Relaxed structures from a DFT study of Ag substituting for Ti at the (011) twin boundary in C54 TiSi2

They can include metastable forms and reference structures, such as a clean host or a free molecule. Learned potentials proposed many of the starting structures, and made any amorphous part.

A slab (1 Ag, 128 Si and 63 Ti atoms), relaxed in r2SCAN with the first 40 atoms held:
192
Lattice="9.5577 5.9227 0 -9.5577 5.9227 0 0 0 36.36" pbc="T T F"
Si 0.636 0.672 14.702
Si -5.349 3.63 14.705
Si -0.57 3.63 14.705
Si 4.209 3.63 14.705
Si -4.143 6.595 14.702
Si 0.636 6.595 14.702
Si 5.415 6.595 14.702
Si -0.57 9.553 14.705
Si -2.964 2.669 15.547
Si 1.815 2.669 15.547
Si -6.527 5.633 15.548
Si -1.748 5.633 15.548
Si 3.031 5.633 15.548
Si 7.81 5.633 15.548
Si -2.964 8.592 15.547
Si 1.815 8.592 15.547
Ti -0.604 1.732 16.701
Ti -4.108 4.691 16.7
Ti 0.671 4.692 16.7
Ti 5.45 4.691 16.7
Ti -5.383 7.656 16.701
Ti -0.604 7.655 16.701
Ti 4.175 7.655 16.701
Ti 0.671 10.614 16.7
Si -2.963 2.673 17.856
Si 1.816 2.673 17.856
Si -6.526 5.635 17.856
Si -1.747 5.635 17.856
Si 3.032 5.635 17.856
Si 7.811 5.635 17.856
Si -2.963 8.596 17.856
Si 1.816 8.596 17.856
Si 0.637 0.671 18.694
Si -5.348 3.632 18.695
Si -0.569 3.632 18.695
Si 4.21 3.632 18.695
Si -4.142 6.594 18.694
Si 0.637 6.594 18.694
Si 5.416 6.594 18.694
Si -0.569 9.555 18.695
Si 4.627 2.997 6.492
Si -0.473 3.342 6.499
Si -0.383 8.996 6.526
Si 4.54 8.958 6.508
Ag -2.534 7.463 6.753
Si -5.488 5.306 6.879
Si 4.14 5.284 6.911
Si -0.643 11.282 6.868
Si -0.861 5.574 7.186
Ti -3.003 4.307 7.732
Ti 6.615 4.303 7.73
Ti 1.758 10.153 7.75
Ti -1.759 1.425 7.784
Ti 1.737 4.357 7.758
Ti -6.585 7.32 7.771
Ti 2.994 7.301 7.822
Si -8.915 6.318 8.726
Si -4.185 6.346 8.708
Si 5.441 6.338 8.716
Si -5.362 3.377 8.82
Si -0.558 3.382 8.846
Si 4.205 3.385 8.788
Si 0.681 6.379 8.835
Si -0.636 9.24 8.854
Si -2.971 2.445 9.721
Si 1.8 2.445 9.705
Si 3.045 5.344 9.73
Si -6.525 5.356 9.708
Si 7.838 5.351 9.719
Si -2.881 8.328 9.681
Si 1.792 8.379 9.742
Si -1.725 5.348 9.756
Ti -0.57 1.475 10.711
Ti -4.144 4.474 10.72
Ti 0.639 4.465 10.738
Ti 5.421 4.455 10.711
Ti -5.341 7.408 10.681
Ti 4.207 7.394 10.7
Ti 0.633 10.397 10.723
Ti -0.562 7.403 10.8
Si -2.959 6.523 11.639
Si -1.766 3.529 11.678
Si 3.024 3.527 11.679
Si -7.73 6.511 11.658
Si 1.829 6.502 11.683
Si 6.602 6.497 11.664
Si -1.776 9.473 11.679
Si 3.023 9.452 11.689
Si 0.618 2.513 12.722
Si -5.34 5.479 12.718
Si -0.56 5.47 12.738
Si 4.224 5.473 12.721
Si -4.157 8.446 12.704
Si 5.398 8.438 12.713
Si 0.633 8.459 12.736
Si -0.558 11.4 12.728
Ti -1.753 1.592 13.67
Ti -2.97 4.55 13.675
Ti 1.812 4.55 13.674
Ti 6.587 4.559 13.678
Ti -6.527 7.516 13.668
Ti -1.749 7.519 13.652
Ti 3.033 7.515 13.674
Ti 1.816 10.482 13.675
Ti -1.744 1.595 19.729
Ti -2.967 4.556 19.727
Ti 1.813 4.556 19.727
Ti 6.591 4.556 19.727
Ti -6.523 7.518 19.729
Ti -1.744 7.517 19.729
Ti 3.034 7.518 19.729
Ti 1.813 10.479 19.727
Si 0.624 2.529 20.683
Si -5.335 5.487 20.681
Si -0.555 5.488 20.681
Si 4.223 5.487 20.681
Si -4.155 8.451 20.683
Si 0.624 8.451 20.683
Si 5.402 8.451 20.683
Si -0.555 11.41 20.682
Si -1.756 3.54 21.724
Si 3.023 3.54 21.725
Si -7.737 6.496 21.721
Si -2.958 6.497 21.721
Si 1.821 6.496 21.721
Si 6.6 6.497 21.721
Si -1.756 9.463 21.724
Si 3.022 9.463 21.725
Ti -0.562 1.497 22.678
Ti -4.153 4.459 22.681
Ti 0.626 4.46 22.681
Ti 5.405 4.459 22.68
Ti -5.341 7.42 22.679
Ti -0.562 7.42 22.678
Ti 4.217 7.42 22.679
Ti 0.626 10.382 22.681
Si -2.954 2.422 23.634
Si 1.825 2.422 23.634
Si -6.539 5.382 23.639
Si -1.76 5.382 23.639
Si 3.019 5.382 23.639
Si 7.798 5.381 23.639
Si -2.953 8.344 23.634
Si 1.825 8.345 23.634
Si 0.633 0.456 24.667
Si -5.336 3.436 24.684
Si -0.557 3.436 24.684
Si 4.222 3.437 24.684
Si -4.145 6.379 24.668
Si 0.633 6.379 24.667
Si 5.412 6.379 24.668
Si -0.557 9.359 24.684
Ti -1.743 1.409 25.631
Ti -6.522 7.332 25.63
Ti -1.743 7.332 25.631
Ti 3.036 7.332 25.63
Ti -2.955 4.339 25.655
Ti 1.823 4.339 25.654
Ti 6.602 4.339 25.654
Ti 1.824 10.262 25.654
Si 0.665 2.293 26.633
Si -5.355 5.304 26.633
Si -0.576 5.304 26.632
Si 4.203 5.304 26.632
Si -4.114 8.216 26.633
Si 0.665 8.216 26.633
Si 5.444 8.216 26.633
Si -0.576 11.227 26.633
Si -7.723 6.258 27.54
Si -2.944 6.258 27.54
Si 1.835 6.258 27.54
Si 6.613 6.258 27.54
Si -1.721 3.274 27.624
Si 3.058 3.274 27.624
Si -1.721 9.197 27.624
Si 3.058 9.197 27.624
Ti -0.564 1.224 28.611
Ti -4.158 4.273 28.557
Ti 0.621 4.273 28.557
Ti 5.399 4.273 28.557
Ti -5.343 7.147 28.611
Ti -0.564 7.147 28.611
Ti 4.215 7.147 28.611
Ti 0.621 10.196 28.557
Si -3.041 2.277 29.452
Si 1.738 2.277 29.452
Si -3.042 8.2 29.452
Si 1.737 8.2 29.452
Si -7.384 5.938 29.86
Si -2.606 5.939 29.86
Si 2.174 5.938 29.86
Si 6.953 5.938 29.86

A slab (1 Ag, 128 Si and 63 Ti atoms), relaxed in r2SCAN with the first 40 atoms held:
192
Lattice="9.5577 5.9227 0 -9.5577 5.9227 0 0 0 36.36" pbc="T T F"
Si 0.636 0.672 14.702
Si -5.349 3.63 14.705
Si -0.57 3.63 14.705
Si 4.209 3.63 14.705
Si -4.143 6.595 14.702
Si 0.636 6.595 14.702
Si 5.415 6.595 14.702
Si -0.57 9.553 14.705
Si -2.964 2.669 15.547
Si 1.815 2.669 15.547
Si -6.527 5.633 15.548
Si -1.748 5.633 15.548
Si 3.031 5.633 15.548
Si 7.81 5.633 15.548
Si -2.964 8.592 15.547
Si 1.815 8.592 15.547
Ti -0.604 1.732 16.701
Ti -4.108 4.691 16.7
Ti 0.671 4.692 16.7
Ti 5.45 4.691 16.7
Ti -5.383 7.656 16.701
Ti -0.604 7.655 16.701
Ti 4.175 7.655 16.701
Ti 0.671 10.614 16.7
Si -2.963 2.673 17.856
Si 1.816 2.673 17.856
Si -6.526 5.635 17.856
Si -1.747 5.635 17.856
Si 3.032 5.635 17.856
Si 7.811 5.635 17.856
Si -2.963 8.596 17.856
Si 1.816 8.596 17.856
Si 0.637 0.671 18.694
Si -5.348 3.632 18.695
Si -0.569 3.632 18.695
Si 4.21 3.632 18.695
Si -4.142 6.594 18.694
Si 0.637 6.594 18.694
Si 5.416 6.594 18.694
Si -0.569 9.555 18.695
Si 4.506 3.124 6.476
Si -0.686 3.681 6.548
Si 4.618 8.932 6.528
Si -0.217 8.956 6.524
Si 0.623 1.718 6.631
Si -0.557 11.282 6.805
Si -5.435 5.291 6.907
Si 4.093 5.374 6.867
Ti 1.818 4.201 7.694
Ti 6.614 4.319 7.717
Ti -6.6 7.33 7.745
Ti -1.744 1.425 7.793
Ti -3.005 4.245 7.779
Ag -1.682 7.118 7.839
Ti 2.948 7.334 7.777
Ti 1.782 10.208 7.752
Si 0.628 0.418 8.731
Si -4.151 6.342 8.687
Si 5.423 6.346 8.701
Si -5.382 3.38 8.82
Si 4.237 3.376 8.796
Si 0.723 6.302 8.76
Si -0.592 9.343 8.821
Si -0.576 3.429 8.854
Si -2.994 2.418 9.734
Si 3.042 5.347 9.691
Si -6.524 5.368 9.714
Si 7.805 5.373 9.73
Si 1.779 8.345 9.727
Si -2.949 8.391 9.745
Si 1.83 2.411 9.768
Si -1.755 5.299 9.809
Ti -0.567 1.495 10.706
Ti -4.151 4.466 10.722
Ti 0.65 4.46 10.739
Ti 5.41 4.486 10.717
Ti -5.325 7.401 10.684
Ti 4.214 7.387 10.708
Ti 0.633 10.383 10.737
Ti -0.558 7.397 10.751
Si -2.956 6.535 11.625
Si -1.77 3.514 11.697
Si 3.034 3.532 11.678
Si -7.724 6.496 11.677
Si 1.832 6.503 11.667
Si 6.601 6.502 11.684
Si 3.022 9.443 11.68
Si -1.766 9.471 11.68
Si 0.624 2.517 12.72
Si -5.341 5.475 12.717
Si -0.558 5.478 12.728
Si 4.224 5.476 12.733
Si -4.164 8.447 12.714
Si 0.625 8.44 12.729
Si 5.398 8.44 12.717
Si -0.555 11.404 12.731
Ti -1.748 1.594 13.673
Ti -2.968 4.555 13.673
Ti 1.812 4.551 13.671
Ti 6.587 4.555 13.681
Ti -6.524 7.515 13.673
Ti -1.751 7.516 13.654
Ti 3.034 7.517 13.671
Ti 1.813 10.474 13.671
Ti -1.745 1.595 19.73
Ti -2.967 4.557 19.727
Ti 1.812 4.557 19.727
Ti 6.591 4.556 19.727
Ti -6.523 7.518 19.729
Ti -1.744 7.518 19.729
Ti 3.035 7.518 19.728
Ti 1.813 10.479 19.727
Si 0.623 2.529 20.683
Si -5.334 5.487 20.681
Si -0.555 5.488 20.681
Si 4.223 5.487 20.681
Si -4.155 8.451 20.683
Si 0.624 8.452 20.683
Si 5.402 8.451 20.683
Si -0.555 11.411 20.682
Si -1.757 3.541 21.725
Si 3.023 3.541 21.724
Si -7.737 6.497 21.721
Si -2.958 6.497 21.722
Si 1.821 6.497 21.721
Si 6.599 6.497 21.721
Si -1.756 9.463 21.724
Si 3.023 9.463 21.724
Ti -0.562 1.498 22.678
Ti -4.153 4.46 22.681
Ti 0.626 4.46 22.68
Ti 5.405 4.46 22.681
Ti -5.341 7.421 22.678
Ti -0.562 7.42 22.678
Ti 4.217 7.421 22.679
Ti 0.626 10.383 22.681
Si -2.954 2.422 23.634
Si 1.825 2.422 23.635
Si -6.539 5.382 23.639
Si -1.76 5.382 23.639
Si 3.019 5.382 23.639
Si 7.798 5.382 23.639
Si -2.954 8.345 23.634
Si 1.825 8.345 23.635
Si 0.633 0.456 24.667
Si -5.336 3.437 24.684
Si -0.557 3.437 24.684
Si 4.222 3.437 24.684
Si -4.146 6.379 24.667
Si 0.633 6.379 24.667
Si 5.412 6.379 24.668
Si -0.557 9.36 24.684
Ti -1.743 1.41 25.631
Ti -6.522 7.332 25.63
Ti -1.743 7.332 25.631
Ti 3.036 7.332 25.63
Ti -2.955 4.339 25.654
Ti 1.823 4.34 25.655
Ti 6.602 4.339 25.654
Ti 1.823 10.262 25.654
Si 0.664 2.294 26.633
Si -5.355 5.305 26.633
Si -0.577 5.305 26.632
Si 4.202 5.305 26.632
Si -4.114 8.217 26.633
Si 0.664 8.217 26.633
Si 5.443 8.217 26.633
Si -0.577 11.227 26.632
Si -7.723 6.259 27.54
Si -2.944 6.259 27.54
Si 1.834 6.259 27.54
Si 6.613 6.259 27.54
Si -1.721 3.275 27.624
Si 3.057 3.275 27.624
Si -1.721 9.198 27.624
Si 3.057 9.198 27.624
Ti -0.564 1.225 28.611
Ti -4.158 4.274 28.557
Ti 0.62 4.274 28.557
Ti 5.4 4.274 28.557
Ti -5.344 7.148 28.611
Ti -0.564 7.148 28.611
Ti 4.214 7.148 28.611
Ti 0.62 10.197 28.557
Si -3.042 2.277 29.451
Si 1.737 2.277 29.451
Si -3.042 8.199 29.451
Si 1.737 8.201 29.452
Si -7.385 5.939 29.86
Si -2.604 5.938 29.86
Si 2.172 5.94 29.86
Si 6.952 5.939 29.86

A slab (128 Si and 64 Ti atoms), relaxed in r2SCAN with the first 40 atoms held:
192
Lattice="9.5577 5.9227 0 -9.5577 5.9227 0 0 0 36.36" pbc="T T F"
Si 0.636 0.672 14.702
Si -5.349 3.63 14.705
Si -0.57 3.63 14.705
Si 4.209 3.63 14.705
Si -4.143 6.595 14.702
Si 0.636 6.595 14.702
Si 5.415 6.595 14.702
Si -0.57 9.553 14.705
Si -2.964 2.669 15.547
Si 1.815 2.669 15.547
Si -6.527 5.633 15.548
Si -1.748 5.633 15.548
Si 3.031 5.633 15.548
Si 7.81 5.633 15.548
Si -2.964 8.592 15.547
Si 1.815 8.592 15.547
Ti -0.604 1.732 16.701
Ti -4.108 4.691 16.7
Ti 0.671 4.692 16.7
Ti 5.45 4.691 16.7
Ti -5.383 7.656 16.701
Ti -0.604 7.655 16.701
Ti 4.175 7.655 16.701
Ti 0.671 10.614 16.7
Si -2.963 2.673 17.856
Si 1.816 2.673 17.856
Si -6.526 5.635 17.856
Si -1.747 5.635 17.856
Si 3.032 5.635 17.856
Si 7.811 5.635 17.856
Si -2.963 8.596 17.856
Si 1.816 8.596 17.856
Si 0.637 0.671 18.694
Si -5.348 3.632 18.695
Si -0.569 3.632 18.695
Si 4.21 3.632 18.695
Si -4.142 6.594 18.694
Si 0.637 6.594 18.694
Si 5.416 6.594 18.694
Si -0.569 9.555 18.695
Si 4.521 3.132 6.474
Si 4.592 8.962 6.528
Si -0.36 9.068 6.489
Si -0.709 3.828 6.593
Si 0.608 1.855 6.671
Si -0.573 11.36 6.832
Si 4.095 5.385 6.859
Si -5.436 5.31 6.951
Ti 1.818 4.241 7.705
Ti 6.618 4.324 7.701
Ti -6.608 7.36 7.744
Ti 1.788 10.234 7.744
Ti -1.746 1.496 7.787
Ti -3.02 4.284 7.82
Ti -1.592 7.194 7.831
Ti 2.968 7.337 7.797
Si 0.645 0.454 8.726
Si 5.434 6.348 8.707
Si -4.094 6.374 8.705
Si -5.384 3.394 8.83
Si 4.233 3.393 8.795
Si 0.715 6.325 8.773
Si -0.565 9.311 8.823
Si -0.579 3.448 8.893
Si -6.526 5.383 9.71
Si 3.052 5.358 9.702
Si 7.818 5.377 9.706
Si -2.945 8.367 9.651
Si 1.802 8.351 9.739
Si -2.998 2.432 9.755
Si 1.833 2.433 9.77
Si -1.761 5.359 9.786
Ti -0.569 1.496 10.71
Ti -4.15 4.485 10.724
Ti 5.428 4.464 10.706
Ti -5.333 7.406 10.697
Ti -0.567 7.41 10.702
Ti 4.218 7.393 10.709
Ti 0.64 10.392 10.73
Ti 0.661 4.465 10.756
Si -1.766 3.524 11.695
Si 3.037 3.526 11.689
Si -7.728 6.495 11.683
Si -2.958 6.511 11.683
Si 1.844 6.501 11.667
Si 6.607 6.498 11.669
Si -1.766 9.454 11.669
Si 3.026 9.45 11.683
Si 0.626 2.514 12.722
Si -5.339 5.482 12.725
Si -0.562 5.483 12.724
Si 4.231 5.477 12.72
Si -4.16 8.448 12.716
Si 0.622 8.435 12.722
Si 5.402 8.438 12.72
Si -0.557 11.397 12.725
Ti -1.748 1.586 13.673
Ti -2.968 4.555 13.677
Ti 1.814 4.553 13.669
Ti 6.593 4.553 13.672
Ti -6.525 7.517 13.675
Ti -1.75 7.517 13.669
Ti 3.034 7.518 13.67
Ti 1.813 10.472 13.671
Ti -1.745 1.595 19.73
Ti -2.966 4.557 19.727
Ti 1.812 4.557 19.727
Ti 6.592 4.557 19.727
Ti -6.523 7.518 19.73
Ti -1.744 7.518 19.729
Ti 3.035 7.518 19.729
Ti 1.812 10.479 19.727
Si 0.624 2.529 20.683
Si -5.334 5.488 20.681
Si -0.555 5.488 20.682
Si 4.224 5.487 20.682
Si -4.155 8.452 20.683
Si 0.624 8.452 20.684
Si 5.403 8.451 20.683
Si -0.555 11.411 20.682
Si -1.756 3.541 21.725
Si 3.023 3.541 21.724
Si -7.737 6.497 21.721
Si -2.958 6.497 21.721
Si 1.821 6.497 21.721
Si 6.6 6.497 21.722
Si -1.756 9.463 21.724
Si 3.023 9.463 21.724
Ti -0.562 1.498 22.678
Ti -4.153 4.46 22.681
Ti 0.626 4.46 22.681
Ti 5.405 4.46 22.681
Ti -5.341 7.421 22.678
Ti -0.562 7.42 22.679
Ti 4.217 7.42 22.678
Ti 0.626 10.383 22.681
Si -2.954 2.422 23.635
Si 1.825 2.422 23.635
Si -6.538 5.382 23.639
Si -1.76 5.382 23.639
Si 3.019 5.382 23.639
Si 7.798 5.382 23.639
Si -2.954 8.345 23.635
Si 1.825 8.345 23.635
Si 0.634 0.456 24.667
Si -5.336 3.437 24.684
Si -0.557 3.437 24.684
Si 4.222 3.437 24.684
Si -4.145 6.379 24.668
Si 0.634 6.379 24.667
Si 5.412 6.379 24.668
Si -0.557 9.36 24.684
Ti -1.743 1.41 25.631
Ti -6.521 7.332 25.631
Ti -1.743 7.332 25.631
Ti 3.036 7.332 25.631
Ti -2.955 4.339 25.654
Ti 1.824 4.339 25.655
Ti 6.603 4.339 25.654
Ti 1.824 10.262 25.654
Si 0.665 2.294 26.633
Si -5.355 5.304 26.633
Si -0.576 5.305 26.633
Si 4.203 5.304 26.633
Si -4.114 8.217 26.633
Si 0.665 8.217 26.633
Si 5.444 8.217 26.634
Si -0.576 11.227 26.632
Si -7.723 6.259 27.54
Si -2.944 6.259 27.54
Si 1.835 6.259 27.54
Si 6.614 6.259 27.54
Si -1.721 3.275 27.624
Si 3.058 3.275 27.624
Si -1.721 9.198 27.624
Si 3.058 9.198 27.624
Ti -0.564 1.225 28.611
Ti -4.158 4.274 28.558
Ti 0.621 4.274 28.557
Ti 5.4 4.274 28.557
Ti -5.343 7.148 28.611
Ti -0.564 7.148 28.611
Ti 4.215 7.148 28.611
Ti 0.621 10.197 28.557
Si -3.042 2.277 29.452
Si 1.738 2.277 29.452
Si -3.041 8.2 29.452
Si 1.737 8.2 29.452
Si -7.383 5.938 29.86
Si -2.604 5.939 29.86
Si 2.173 5.939 29.86
Si 6.953 5.939 29.86
